Relaxed structures: P63mc ZnO(10-10) on Pmc21 AlGaN2(010) [wurtzite (10-10)]

1 cell of ZnO(10-10) on 1 of AlGaN2(010), with [1-210] along [100]; the film is strained by −2.2% and −2.8% in the plane and +3.0% along its normal. The learned potential PET-MAD placed the film on the substrate, for up to three pairs of terminations. DFT then relaxed up to 6 Å on each side of the interface, with the rest of the substrate held and the rest of the film rigid, and the same atoms of each slab alone.

The interface (8 Al, 8 Ga, 16 N, 16 O and 16 Zn atoms), relaxed in r2SCAN+rVV10:
64
Lattice="3.1415 0 0 0 5.0877 0 0 0 56" pbc="T T F"
N 0 1.965 6.583
Ga 3.141 0.17 6.796
Al 1.572 2.531 7.345
N 1.571 4.422 7.452
N 1.57 1.895 9.187
Al 1.571 0.012 9.271
Ga 3.141 2.53 10.115
N 3.141 4.499 10.096
Ga 0 0.002 11.954
N 0 1.963 11.983
Al 1.571 2.544 12.855
N 1.571 4.433 12.893
N 1.571 1.889 14.62
Al 1.571 0 14.658
N 0 4.507 15.53
Ga 0 2.546 15.559
Ga 0 0.002 17.389
N 0 1.963 17.419
Al 1.571 2.544 18.291
N 1.571 4.433 18.328
Al 1.571 0 20.093
N 1.571 1.889 20.056
Ga 0 2.546 20.994
N 0 4.507 20.965
Ga 0 0.002 22.819
N 0 1.961 22.852
Al 1.571 2.549 23.716
N 1.571 4.438 23.745
N 1.571 1.891 25.497
Al 1.57 5.086 25.522
Ga 0 2.587 26.373
N 3.141 4.5 26.354
Zn 3.141 0.026 28.211
O 3.141 2.043 28.21
Zn 1.57 2.635 29.25
O 1.57 4.599 29.285
Zn 1.57 0.088 31.133
O 1.57 2.056 31.108
Zn 3.141 2.633 32.127
O 3.141 4.597 32.145
Zn 3.14 0.088 34.001
O 3.141 2.058 33.993
Zn 1.57 2.633 35.009
O 1.57 4.603 35.017
Zn 1.57 0.088 36.883
O 1.57 2.058 36.875
Zn 3.141 2.633 37.891
O 3.141 4.603 37.899
Zn 3.14 0.088 39.765
O 3.141 2.058 39.758
Zn 1.57 2.633 40.773
O 1.57 4.603 40.781
Zn 1.57 0.088 42.647
O 1.57 2.058 42.64
Zn 3.141 2.633 43.655
O 3.141 4.603 43.663
Zn 3.141 0.072 45.546
O 3.141 2.043 45.506
Zn 1.57 2.65 46.474
O 1.57 4.603 46.559
O 1.567 2.046 48.362
Zn 1.568 0.1 48.504
Zn 3.137 2.838 49.084
O 3.139 4.639 49.426

The strained slab of P63mc ZnO(10-10) alone (16 O and 16 Zn atoms), relaxed in r2SCAN+rVV10:
32
Lattice="3.1415 0 0 0 5.0877 0 0 0 34.56" pbc="T T F"
O 3.14 2.08 6.682
Zn 3.138 0.278 7.023
Zn 1.569 2.63 7.605
O 1.568 4.576 7.746
O 1.57 2.045 9.547
Zn 1.569 0.093 9.634
Zn 0 2.603 10.562
O 3.14 4.573 10.601
O 3.141 2.045 12.444
Zn 3.14 0.075 12.452
Zn 1.57 2.619 13.46
O 1.57 4.59 13.468
Zn 1.57 0.075 15.334
O 1.57 2.045 15.327
Zn 3.141 2.619 16.342
O 3.141 4.59 16.35
Zn 3.14 0.075 18.216
O 3.141 2.045 18.209
Zn 1.57 2.619 19.224
O 1.57 4.59 19.232
Zn 1.57 0.075 21.099
O 1.57 2.045 21.091
Zn 3.141 2.619 22.107
O 3.141 4.59 22.114
Zn 3.141 0.059 23.997
O 3.141 2.03 23.958
Zn 1.57 2.636 24.925
O 1.57 4.59 25.01
O 1.567 2.033 26.813
Zn 1.568 0.087 26.955
Zn 3.137 2.825 27.535
O 3.139 4.626 27.878
